Relaxed structures: Cmcm HfSi2(010) on Cmcm YSi(001)

8 cells of HfSi2(010) on 5 of YSi(001), with [101] along [010]; the film is strained by +3.7% and +2.1% in the plane and −2.0% along its normal. The learned potential PET-MAD placed the film on the substrate, for up to three pairs of terminations. DFT then relaxed up to 6 Å on each side of the interface, with the rest of the substrate held and the rest of the film rigid, and the same atoms of each slab alone.

The interface (32 Hf, 94 Si and 30 Y atoms), relaxed in r2SCAN+rVV10:
156
Lattice="0 10.5256 0 -10.6905 5.2628 0 0 0 38.4" pbc="T T F"
Y -6.415 3.858 7.12
Y -2.139 3.858 7.12
Si -8.556 5.894 7.096
Si -4.279 5.894 7.096
Si -0.003 5.894 7.096
Y -8.553 9.121 7.12
Y -4.277 9.121 7.12
Y -0.001 9.121 7.12
Si -6.418 11.157 7.096
Si -2.141 11.157 7.096
Y 0.001 1.488 9.018
Si -8.552 4.475 9.028
Si -4.276 4.475 9.028
Si 0.001 4.475 9.028
Y -6.413 6.751 9.018
Y -2.137 6.751 9.018
Si -6.414 9.738 9.028
Si -2.138 9.738 9.028
Y -8.552 12.013 9.018
Y -4.275 12.013 9.018
Y -6.415 3.77 10.95
Y -2.138 3.77 10.95
Si -8.553 6.028 10.969
Si -4.277 6.028 10.969
Si 0 6.028 10.969
Y -8.553 9.033 10.95
Y -4.276 9.033 10.95
Y 0 9.033 10.95
Si -6.415 11.291 10.969
Si -2.139 11.291 10.969
Y -0.015 1.464 12.865
Si -8.552 4.439 12.855
Si -4.266 4.439 12.889
Si -0.001 4.441 12.886
Y -6.397 6.728 12.86
Y -2.139 6.723 12.887
Si -6.411 9.704 12.888
Si -2.146 9.703 12.887
Y -8.552 11.989 12.882
Y -4.272 11.985 12.889
Si -8.552 6.036 14.698
Y -6.39 3.762 14.848
Si -4.296 6.05 14.804
Y -0.024 9.021 14.849
Si -10.676 11.282 14.766
Si -6.433 11.283 14.766
Si -2.12 11.306 14.808
Y -2.143 3.787 14.892
Y -4.271 9.048 14.89
Y -8.553 9.052 14.853
Si -8.556 4.507 16.624
Y -10.586 6.79 16.611
Y -6.523 6.787 16.613
Y -2.05 6.81 16.601
Y -4.369 12.076 16.595
Y -8.554 12.036 16.783
Si -10.638 9.836 16.864
Si -6.468 9.83 16.868
Si -4.35 4.559 17.042
Si -2.065 9.813 17.032
Si -6.077 3.212 18.188
Si -0.325 8.478 18.184
Si -8.556 5.896 18.543
Si -0.591 3.198 18.823
Si -5.806 8.46 18.819
Si -3.246 5.765 18.874
Si -3.148 11.03 18.856
Hf -0.519 5.786 19.434
Hf -8.547 8.527 19.365
Hf -5.877 11.05 19.434
Hf -0.552 0.481 19.522
Hf -3.223 3.17 19.46
Hf -5.847 5.744 19.521
Hf -3.176 8.438 19.463
Si -8.547 11.206 19.466
Hf -8.545 13.886 19.5
Si -1.866 1.863 21.542
Si -4.556 4.472 21.545
Si -1.881 4.48 21.53
Si -4.536 7.13 21.541
Si -1.88 7.121 21.515
Si -9.864 7.152 21.503
Si -7.226 7.153 21.5
Si -4.522 9.747 21.524
Si -1.843 9.734 21.546
Si -9.897 9.756 21.526
Si -7.192 9.757 21.524
Si -9.884 12.411 21.53
Si -7.205 12.407 21.525
Si -4.517 12.384 21.514
Si -7.211 4.513 21.558
Si -9.885 15.036 21.558
Hf -5.874 3.179 23.635
Hf -0.529 3.179 23.635
Hf -8.546 5.811 23.635
Hf -3.201 5.811 23.635
Hf -5.874 8.442 23.635
Hf -0.529 8.442 23.635
Hf -8.546 11.073 23.635
Hf -3.201 11.073 23.635
Si -0.527 0.547 24.358
Si -3.2 3.178 24.358
Si -5.872 5.81 24.358
Si -0.527 5.81 24.358
Si -8.545 8.441 24.358
Si -3.2 8.441 24.358
Si -5.872 11.072 24.358
Si -8.545 13.704 24.358
Si -1.861 1.865 25.888
Si -4.534 4.496 25.888
Si -7.207 7.128 25.888
Si -1.861 7.128 25.888
Si -9.879 9.759 25.888
Si -4.534 9.759 25.888
Si -7.207 12.391 25.888
Si -9.879 15.022 25.888
Hf -7.208 4.497 26.613
Hf -1.863 4.497 26.613
Hf -9.881 7.128 26.613
Hf -4.535 7.128 26.613
Hf -7.208 9.759 26.613
Hf -1.863 9.759 26.613
Hf -9.881 12.391 26.613
Hf -4.535 12.391 26.613
Si -0.526 0.554 28.708
Si -5.871 3.183 28.708
Si -3.199 3.186 28.708
Si -0.526 3.183 28.708
Si -8.544 5.815 28.708
Si -5.872 5.817 28.708
Si -3.199 5.815 28.708
Si -0.526 5.817 28.708
Si -8.544 8.448 28.708
Si -5.871 8.446 28.708
Si -3.199 8.448 28.708
Si -0.526 8.446 28.708
Si -8.544 11.077 28.708
Si -5.872 11.08 28.708
Si -3.199 11.077 28.708
Si -8.544 13.711 28.708
Hf -1.865 1.865 30.755
Hf -4.537 4.497 30.755
Hf -7.21 7.128 30.755
Hf -1.865 7.128 30.755
Hf -9.883 9.759 30.755
Hf -4.537 9.759 30.755
Hf -7.21 12.391 30.755
Hf -9.883 15.022 30.755
Si -7.209 4.497 31.392
Si -1.864 4.497 31.392
Si -9.882 7.128 31.392
Si -4.536 7.128 31.392
Si -7.209 9.759 31.392
Si -1.864 9.759 31.392
Si -9.882 12.391 31.392
Si -4.536 12.391 31.392

The strained slab of Cmcm HfSi2(010) alone (32 Hf and 64 Si atoms), relaxed in r2SCAN+rVV10:
96
Lattice="0 10.5256 0 -10.6905 5.2628 0 0 0 25.6" pbc="T T F"
Si -5.878 3.178 6.636
Si -0.533 3.178 6.636
Si -8.55 5.81 6.637
Si -3.205 5.809 6.635
Si -5.878 8.441 6.636
Si -0.533 8.441 6.636
Si -8.55 11.072 6.637
Si -3.205 11.072 6.636
Hf -0.533 0.547 7.168
Hf -3.205 3.178 7.168
Hf -5.878 5.81 7.168
Hf -0.533 5.81 7.168
Hf -8.55 8.441 7.168
Hf -3.205 8.441 7.168
Hf -5.878 11.072 7.168
Hf -8.55 13.704 7.168
Si -1.868 1.863 9.228
Si -7.214 4.494 9.229
Si -4.541 4.494 9.228
Si -1.869 4.494 9.229
Si -9.887 7.125 9.229
Si -7.214 7.125 9.228
Si -4.542 7.125 9.229
Si -1.868 7.126 9.228
Si -9.886 9.757 9.228
Si -7.214 9.757 9.229
Si -4.541 9.757 9.228
Si -1.869 9.757 9.229
Si -9.887 12.388 9.229
Si -7.214 12.388 9.228
Si -4.542 12.388 9.229
Si -9.886 15.02 9.228
Hf -5.878 3.178 11.31
Hf -0.532 3.178 11.31
Hf -8.55 5.81 11.31
Hf -3.205 5.81 11.31
Hf -5.878 8.441 11.31
Hf -0.532 8.441 11.31
Hf -8.55 11.072 11.31
Hf -3.205 11.072 11.31
Si -0.531 0.546 12.034
Si -3.203 3.177 12.034
Si -5.876 5.809 12.034
Si -0.531 5.809 12.034
Si -8.549 8.44 12.034
Si -3.203 8.44 12.034
Si -5.876 11.071 12.034
Si -8.549 13.703 12.034
Si -1.865 1.864 13.564
Si -4.538 4.495 13.564
Si -7.21 7.127 13.564
Si -1.865 7.127 13.564
Si -9.883 9.758 13.564
Si -4.538 9.758 13.564
Si -7.21 12.39 13.564
Si -9.883 15.021 13.564
Hf -7.212 4.496 14.288
Hf -1.867 4.496 14.288
Hf -9.885 7.127 14.288
Hf -4.539 7.127 14.288
Hf -7.212 9.758 14.288
Hf -1.867 9.758 14.288
Hf -9.885 12.39 14.288
Hf -4.539 12.39 14.288
Si -0.53 0.553 16.384
Si -5.875 3.182 16.383
Si -3.203 3.185 16.384
Si -0.53 3.182 16.383
Si -8.548 5.814 16.383
Si -5.875 5.816 16.384
Si -3.202 5.814 16.383
Si -0.53 5.816 16.384
Si -8.548 8.447 16.384
Si -5.875 8.445 16.383
Si -3.203 8.447 16.384
Si -0.53 8.445 16.383
Si -8.548 11.076 16.383
Si -5.875 11.079 16.384
Si -3.202 11.076 16.383
Si -8.548 13.71 16.384
Hf -1.868 1.864 18.43
Hf -4.541 4.495 18.43
Hf -7.214 7.127 18.43
Hf -1.868 7.127 18.43
Hf -9.886 9.758 18.43
Hf -4.541 9.758 18.43
Hf -7.214 12.39 18.43
Hf -9.886 15.021 18.43
Si -7.213 4.496 19.067
Si -1.868 4.496 19.067
Si -9.886 7.127 19.067
Si -4.54 7.127 19.067
Si -7.213 9.758 19.067
Si -1.868 9.758 19.067
Si -9.886 12.39 19.067
Si -4.54 12.39 19.067

The interface (32 Hf, 94 Si and 30 Y atoms), relaxed in r2SCAN+rVV10:
156
Lattice="0 10.5256 0 -10.6905 5.2628 0 0 0 38.4" pbc="T T F"
Y -6.415 3.858 7.43
Y -2.139 3.858 7.43
Si -8.556 5.894 7.405
Si -4.279 5.894 7.405
Si -0.003 5.894 7.405
Y -8.553 9.121 7.43
Y -4.277 9.121 7.43
Y -0.001 9.121 7.43
Si -6.418 11.157 7.405
Si -2.141 11.157 7.405
Y 0.001 1.488 9.328
Si -8.552 4.475 9.337
Si -4.276 4.475 9.337
Si 0.001 4.475 9.337
Y -6.413 6.751 9.328
Y -2.137 6.751 9.328
Si -6.414 9.738 9.337
Si -2.138 9.738 9.337
Y -8.552 12.013 9.328
Y -4.275 12.013 9.328
Y -6.415 3.77 11.26
Y -2.138 3.77 11.26
Si -8.553 6.028 11.279
Si -4.277 6.028 11.279
Si 0 6.028 11.279
Y -8.553 9.033 11.26
Y -4.276 9.033 11.26
Y 0 9.033 11.26
Si -6.415 11.291 11.279
Si -2.139 11.291 11.279
Si -8.553 4.431 13.178
Si -4.274 4.408 13.18
Si 0 4.424 13.203
Y -10.677 6.731 13.177
Y -6.434 6.731 13.174
Y -2.139 6.721 13.17
Si -6.434 9.686 13.2
Si -2.138 9.673 13.178
Y -8.56 11.986 13.168
Y -4.276 11.984 13.169
Si -4.318 6.002 15.037
Y -6.455 3.716 15.084
Si -0.028 6.028 15.141
Y -8.588 8.992 15.133
Y -4.314 8.991 15.148
Si -6.415 11.291 15.095
Si -2.115 11.265 15.054
Y -10.656 14.245 15.072
Y -2.111 3.716 15.161
Si -8.557 6.045 15.204
Si -4.343 4.375 16.91
Y -2.311 6.699 16.948
Si -2.054 9.639 16.911
Y -4.176 11.909 16.974
Y -8.539 11.96 17.022
Y -0.161 1.42 17.137
Si -8.552 4.534 17.082
Y -6.26 6.683 17.112
Si -6.501 9.735 17.07
Si -0.02 4.524 17.2
Si -2.058 2.622 19.057
Si -4.263 5.353 19.097
Si -4.308 7.92 19.08
Si -2.067 10.594 19.109
Si -9.745 5.069 19.233
Si -7.231 5.058 19.223
Si -9.659 8.066 19.233
Si -7.155 10.658 19.238
Si -9.993 13.179 19.225
Si -6.993 13.171 19.205
Si -1.697 5.291 19.291
Si -7.187 8.122 19.291
Si -9.772 10.664 19.296
Si -4.548 2.756 19.36
Si -1.757 7.969 19.362
Si -4.55 10.498 19.37
Hf -0.47 1.331 21.167
Hf -5.802 6.597 21.2
Hf -3.111 3.968 21.285
Hf -8.489 9.245 21.34
Hf -3.152 9.218 21.324
Hf -8.478 14.476 21.35
Hf -0.466 6.566 21.399
Hf -5.82 11.838 21.402
Si -0.47 3.927 22.01
Si -5.797 3.979 21.998
Si -8.488 6.59 21.976
Si -3.148 6.585 22.007
Si -5.818 9.2 22.032
Si -0.458 9.243 22.001
Si -8.49 11.863 22.02
Si -3.133 11.865 21.994
Si -4.466 2.655 23.58
Si -7.133 5.293 23.557
Si -1.813 5.269 23.593
Si -9.831 7.888 23.553
Si -4.488 7.895 23.573
Si -7.158 10.54 23.618
Si -1.786 10.554 23.559
Si -9.821 13.179 23.599
Hf -1.805 2.647 24.284
Hf -9.823 5.278 24.284
Hf -4.478 5.278 24.284
Hf -7.15 7.91 24.284
Hf -1.805 7.91 24.284
Hf -9.823 10.541 24.284
Hf -4.478 10.541 24.284
Hf -7.15 13.172 24.284
Si -0.469 1.328 26.354
Si -5.811 3.962 26.364
Si -3.142 3.96 26.354
Si -0.466 3.962 26.364
Si -8.484 6.593 26.364
Si -5.814 6.591 26.354
Si -3.138 6.593 26.364
Si -0.469 6.591 26.354
Si -8.487 9.223 26.354
Si -5.811 9.225 26.364
Si -3.142 9.223 26.354
Si -0.466 9.225 26.364
Si -8.484 11.856 26.364
Si -5.814 11.854 26.354
Si -3.138 11.856 26.364
Si -8.487 14.485 26.354
Hf -4.479 2.644 28.409
Hf -7.152 5.275 28.409
Hf -1.807 5.275 28.409
Hf -9.825 7.907 28.409
Hf -4.479 7.907 28.409
Hf -7.152 10.538 28.409
Hf -1.807 10.538 28.409
Hf -9.825 13.169 28.409
Si -1.805 2.642 29.172
Si -9.823 5.273 29.172
Si -4.477 5.273 29.172
Si -7.15 7.904 29.172
Si -1.805 7.904 29.172
Si -9.823 10.536 29.172
Si -4.477 10.536 29.172
Si -7.15 13.167 29.172
Si -0.473 1.327 30.958
Si -3.146 3.959 30.958
Si -5.818 6.59 30.958
Si -0.473 6.59 30.958
Si -8.491 9.222 30.958
Si -3.146 9.222 30.958
Si -5.818 11.853 30.958
Si -8.491 14.484 30.958
Hf -5.816 3.959 31.124
Hf -0.47 3.959 31.124
Hf -8.488 6.59 31.124
Hf -3.143 6.59 31.124
Hf -5.816 9.222 31.124
Hf -0.47 9.222 31.124
Hf -8.488 11.853 31.124
Hf -3.143 11.853 31.124

The strained slab of Cmcm HfSi2(010) alone (32 Hf and 64 Si atoms), relaxed in r2SCAN+rVV10:
96
Lattice="0 10.5256 0 -10.6905 5.2628 0 0 0 25.6" pbc="T T F"
Si -4.356 2.779 6.826
Si -1.974 2.781 6.842
Si -9.704 5.178 6.841
Si -7.322 5.18 6.826
Si -4.354 5.177 6.84
Si -1.973 5.179 6.83
Si -9.706 8.043 6.829
Si -7.324 8.046 6.84
Si -4.357 8.043 6.826
Si -1.975 8.045 6.842
Si -9.704 10.441 6.841
Si -7.323 10.443 6.827
Si -4.354 10.441 6.839
Si -1.971 10.443 6.829
Si -9.707 13.305 6.829
Si -7.324 13.308 6.84
Hf -0.494 1.348 8.796
Hf -5.84 6.612 8.791
Hf -0.494 6.611 8.795
Hf -5.839 11.874 8.791
Hf -3.166 3.98 9.086
Hf -8.513 9.243 9.086
Hf -3.166 9.243 9.086
Hf -8.513 14.505 9.086
Si -8.512 6.611 9.52
Si -3.167 6.612 9.519
Si -8.512 11.874 9.521
Si -3.167 11.874 9.521
Si -5.839 3.98 9.564
Si -0.494 3.98 9.566
Si -5.839 9.243 9.564
Si -0.494 9.243 9.565
Si -4.511 2.647 11.164
Si -7.168 5.314 11.163
Si -1.823 5.314 11.164
Si -9.855 7.91 11.164
Si -4.511 7.91 11.163
Si -7.168 10.576 11.164
Si -1.823 10.576 11.164
Si -9.856 13.172 11.164
Hf -1.83 2.665 11.876
Hf -9.848 5.296 11.876
Hf -4.503 5.296 11.876
Hf -7.176 7.928 11.876
Hf -1.83 7.927 11.876
Hf -9.848 10.559 11.876
Hf -4.503 10.559 11.876
Hf -7.176 13.19 11.876
Si -0.494 1.346 13.946
Si -3.167 3.978 13.946
Si -5.84 6.609 13.946
Si -0.494 6.609 13.946
Si -8.512 9.24 13.946
Si -3.167 9.24 13.946
Si -5.84 11.872 13.946
Si -8.512 14.503 13.946
Si -5.836 3.98 13.955
Si -0.491 3.98 13.955
Si -8.509 6.611 13.955
Si -3.164 6.611 13.955
Si -5.836 9.242 13.955
Si -0.491 9.242 13.955
Si -8.509 11.874 13.955
Si -3.164 11.874 13.955
Hf -4.505 2.662 16
Hf -7.177 5.293 16
Hf -1.832 5.293 16
Hf -9.85 7.924 16
Hf -4.505 7.924 16
Hf -7.177 10.556 16
Hf -1.832 10.556 16
Hf -9.85 13.187 16
Si -1.83 2.659 16.764
Si -9.848 5.291 16.764
Si -4.503 5.291 16.764
Si -7.175 7.922 16.764
Si -1.83 7.922 16.764
Si -9.848 10.554 16.764
Si -4.503 10.554 16.764
Si -7.175 13.185 16.764
Si -0.498 1.345 18.549
Si -3.171 3.977 18.549
Si -5.844 6.608 18.549
Si -0.498 6.608 18.549
Si -8.516 9.239 18.549
Si -3.171 9.239 18.549
Si -5.844 11.871 18.549
Si -8.516 14.502 18.549
Hf -5.841 3.977 18.715
Hf -0.496 3.977 18.715
Hf -8.514 6.608 18.715
Hf -3.168 6.608 18.715
Hf -5.841 9.24 18.715
Hf -0.496 9.24 18.715
Hf -8.514 11.871 18.715
Hf -3.168 11.871 18.715

The interface (32 Hf, 94 Si and 30 Y atoms), relaxed in r2SCAN+rVV10:
156
Lattice="0 10.5256 0 -10.6905 5.2628 0 0 0 38.4" pbc="T T F"
Si -8.556 5.894 7.238
Si -4.279 5.894 7.238
Si -0.003 5.894 7.238
Si -6.418 11.157 7.238
Si -2.141 11.157 7.238
Y -6.415 3.858 7.263
Y -2.139 3.858 7.263
Y -8.553 9.121 7.263
Y -4.277 9.121 7.263
Y -0.001 9.121 7.263
Y 0.001 1.488 9.16
Si -8.552 4.475 9.17
Si -4.276 4.475 9.17
Si 0.001 4.475 9.17
Y -6.413 6.751 9.16
Y -2.137 6.751 9.16
Si -6.414 9.738 9.17
Si -2.138 9.738 9.17
Y -8.552 12.013 9.16
Y -4.275 12.013 9.16
Y -6.415 3.77 11.093
Y -2.138 3.77 11.093
Si -8.553 6.028 11.112
Si -4.277 6.028 11.112
Si 0 6.028 11.112
Y -8.553 9.033 11.093
Y -4.276 9.033 11.093
Y 0 9.033 11.093
Si -6.415 11.291 11.112
Si -2.139 11.291 11.112
Si -8.541 4.422 13.006
Si -4.287 4.436 13.05
Y -10.668 6.728 12.998
Y -6.402 6.711 13.035
Y -2.138 6.708 13.02
Si -10.682 9.702 13.044
Si -6.423 9.68 13.004
Si -2.137 9.687 12.957
Y -8.563 11.971 13.028
Y -4.296 11.987 12.997
Si -2.136 11.231 14.842
Y -4.285 9.012 14.906
Si -6.424 11.258 14.941
Y -10.67 14.271 14.884
Y -2.139 3.812 15.017
Si -8.554 6.002 14.952
Si -4.269 6.009 14.988
Si -0.012 6.009 14.989
Y -8.509 9.043 15.042
Y -6.467 3.784 15.051
Y -0.091 1.639 16.632
Y -4.202 12.16 16.588
Si -2.096 9.779 16.738
Y -6.53 6.696 16.882
Y -2.143 6.719 16.928
Y -8.433 11.944 16.88
Si -8.817 4.598 17.006
Si -4.296 4.627 17.047
Si -10.687 9.885 17.04
Si -6.169 9.853 16.991
Si -2.19 11.411 18.601
Hf -2.16 3.612 18.927
Hf -7.584 8.858 19.202
Hf -7.45 14.112 19.206
Hf -4.938 11.278 19.344
Hf -10.053 5.992 19.382
Hf -4.729 6.06 19.383
Hf -2.201 8.867 19.361
Hf -10.248 11.316 19.353
Si -4.789 3.399 19.657
Si -10.235 8.632 19.651
Si -7.594 11.456 19.741
Si -7.388 6.205 19.758
Si -2.148 6.213 19.826
Si -4.877 8.683 19.816
Si -10.178 13.935 19.78
Si -3.374 2.114 21.139
Si -0.84 4.758 21.311
Si -0.845 10.104 21.334
Si -6.13 4.791 21.351
Si -8.803 7.449 21.353
Si -6.225 10.048 21.377
Si -8.829 12.704 21.409
Si -3.491 7.437 21.461
Hf -0.801 2.191 22.12
Hf -8.815 4.8 22.12
Hf -3.465 4.76 22.096
Hf -6.163 7.429 22.136
Hf -0.816 7.438 22.138
Hf -8.853 10.057 22.118
Hf -3.514 10.07 22.136
Hf -6.153 12.697 22.108
Si -4.822 3.482 24.199
Si -2.152 3.48 24.19
Si -10.17 6.111 24.19
Si -7.494 6.113 24.199
Si -4.825 6.111 24.19
Si -2.149 6.113 24.199
Si -10.167 8.745 24.199
Si -7.497 8.742 24.19
Si -4.822 8.745 24.199
Si -2.152 8.742 24.19
Si -10.17 11.374 24.19
Si -7.494 11.376 24.199
Si -4.825 11.374 24.19
Si -2.149 11.376 24.199
Si -10.167 14.007 24.199
Si -7.497 14.005 24.19
Hf -3.49 2.165 26.27
Hf -6.163 4.797 26.27
Hf -0.818 4.797 26.27
Hf -8.835 7.428 26.27
Hf -3.49 7.428 26.27
Hf -6.163 10.059 26.27
Hf -0.818 10.059 26.27
Hf -8.835 12.691 26.27
Si -0.816 2.164 26.993
Si -8.834 4.795 26.993
Si -3.489 4.795 26.993
Si -6.161 7.427 26.993
Si -0.816 7.427 26.993
Si -8.834 10.058 26.993
Si -3.489 10.058 26.993
Si -6.161 12.69 26.993
Si -2.153 3.481 28.556
Si -10.171 6.113 28.556
Si -4.826 6.113 28.556
Si -7.498 8.744 28.556
Si -2.153 8.744 28.556
Si -10.171 11.376 28.556
Si -4.826 11.376 28.556
Si -7.498 14.007 28.556
Hf -4.827 3.481 29.157
Hf -7.499 6.113 29.157
Hf -2.154 6.113 29.157
Hf -10.172 8.744 29.157
Hf -4.827 8.744 29.157
Hf -7.499 11.376 29.157
Hf -2.154 11.376 29.157
Hf -10.172 14.007 29.157
Si -3.493 2.17 31.266
Si -0.81 2.161 31.267
Si -8.828 4.793 31.267
Si -6.166 4.802 31.266
Si -3.482 4.793 31.267
Si -0.82 4.802 31.266
Si -8.838 7.433 31.266
Si -6.155 7.424 31.267
Si -3.493 7.433 31.266
Si -0.81 7.424 31.267
Si -8.828 10.055 31.267
Si -6.166 10.065 31.266
Si -3.482 10.055 31.267
Si -0.82 10.064 31.266
Si -8.838 12.696 31.266
Si -6.155 12.687 31.267

The strained slab of Cmcm HfSi2(010) alone (32 Hf and 64 Si atoms), relaxed in r2SCAN+rVV10:
96
Lattice="0 10.5256 0 -10.6905 5.2628 0 0 0 25.92" pbc="T T F"
Si -7.505 6.101 6.711
Si -2.14 11.367 6.691
Si -2.151 6.104 6.762
Si -7.476 11.364 6.77
Hf -2.149 3.463 7.336
Hf -10.172 6.105 7.314
Hf -4.831 6.104 7.324
Hf -7.492 8.725 7.331
Hf -2.143 8.745 7.334
Hf -10.163 11.367 7.329
Hf -4.797 11.368 7.319
Hf -7.492 14.004 7.336
Si -4.82 3.473 7.931
Si -10.165 8.735 7.924
Si -4.819 8.737 7.922
Si -10.163 14 7.93
Si -3.393 2.068 9.313
Si -6.247 4.88 9.31
Si -0.896 4.875 9.309
Si -8.739 7.329 9.302
Si -3.399 7.335 9.305
Si -6.246 10.145 9.295
Si -0.901 10.144 9.307
Si -8.739 12.595 9.309
Hf -0.758 2.207 10.178
Hf -8.877 4.741 10.178
Hf -3.529 4.744 10.173
Hf -6.107 7.472 10.175
Hf -0.766 7.468 10.173
Hf -8.877 10.003 10.174
Hf -3.535 10.004 10.177
Hf -6.109 12.731 10.177
Si -4.818 3.474 12.247
Si -2.149 3.472 12.238
Si -10.167 6.104 12.238
Si -7.491 6.106 12.247
Si -4.821 6.104 12.238
Si -2.146 6.106 12.247
Si -10.164 8.737 12.247
Si -7.494 8.735 12.238
Si -4.818 8.737 12.247
Si -2.149 8.735 12.238
Si -10.167 11.367 12.238
Si -7.491 11.369 12.247
Si -4.821 11.367 12.238
Si -2.146 11.369 12.247
Si -10.164 14 12.247
Si -7.494 13.998 12.238
Hf -3.487 2.158 14.318
Hf -6.16 4.789 14.318
Hf -0.814 4.789 14.318
Hf -8.832 7.421 14.318
Hf -3.487 7.421 14.318
Hf -6.16 10.052 14.318
Hf -0.814 10.052 14.318
Hf -8.832 12.684 14.318
Si -0.812 2.157 15.041
Si -8.83 4.788 15.041
Si -3.485 4.788 15.041
Si -6.158 7.42 15.041
Si -0.812 7.42 15.041
Si -8.83 10.051 15.041
Si -3.485 10.051 15.041
Si -6.158 12.682 15.041
Si -2.15 3.474 16.605
Si -10.167 6.106 16.605
Si -4.822 6.106 16.605
Si -7.495 8.737 16.605
Si -2.15 8.737 16.605
Si -10.167 11.368 16.605
Si -4.822 11.368 16.605
Si -7.495 14 16.605
Hf -4.823 3.474 17.205
Hf -7.496 6.106 17.205
Hf -2.151 6.106 17.205
Hf -10.168 8.737 17.205
Hf -4.823 8.737 17.205
Hf -7.496 11.368 17.205
Hf -2.151 11.368 17.205
Hf -10.168 14 17.205
Si -3.49 2.163 19.314
Si -0.806 2.154 19.315
Si -8.824 4.785 19.315
Si -6.162 4.794 19.314
Si -3.479 4.785 19.315
Si -0.817 4.794 19.314
Si -8.835 7.426 19.314
Si -6.151 7.417 19.315
Si -3.49 7.426 19.314
Si -0.806 7.417 19.315
Si -8.824 10.048 19.315
Si -3.479 10.048 19.315
Si -6.162 10.057 19.314
Si -0.817 10.057 19.314
Si -8.835 12.689 19.314
Si -6.151 12.68 19.315
